Relaxed structures: CaI2 on SiH

In the stack, the two sheets are strained by up to about 3% to share a cell.

The stack (Ca3H8I6Si8), relaxed in r2SCAN+rVV10:
25
Lattice="7.7376 0 0 -3.8688 6.701 0 0 0 24.181" pbc="T T F"
H 0 0 7.001
H 3.869 0 7.001
H -1.934 3.35 7.001
H 1.935 3.351 7.001
Si 0 0 8.493
Si 3.869 0 8.494
Si -1.934 3.35 8.494
Si 1.934 3.35 8.494
Si 0.001 2.233 9.214
Si 3.869 2.234 9.216
Si -1.935 5.584 9.215
Si 1.934 5.585 9.215
H 0.001 2.233 10.706
H 3.869 2.234 10.71
H -1.935 5.583 10.709
H 1.933 5.585 10.708
I 2.89 0.171 13.63
I -0.982 2.404 13.633
I 2.89 4.636 13.631
Ca 0.31 0.17 15.407
Ca 4.179 2.404 15.407
Ca 0.31 4.637 15.407
I 5.468 0.17 17.183
I 1.6 2.404 17.183
I -2.269 4.638 17.183
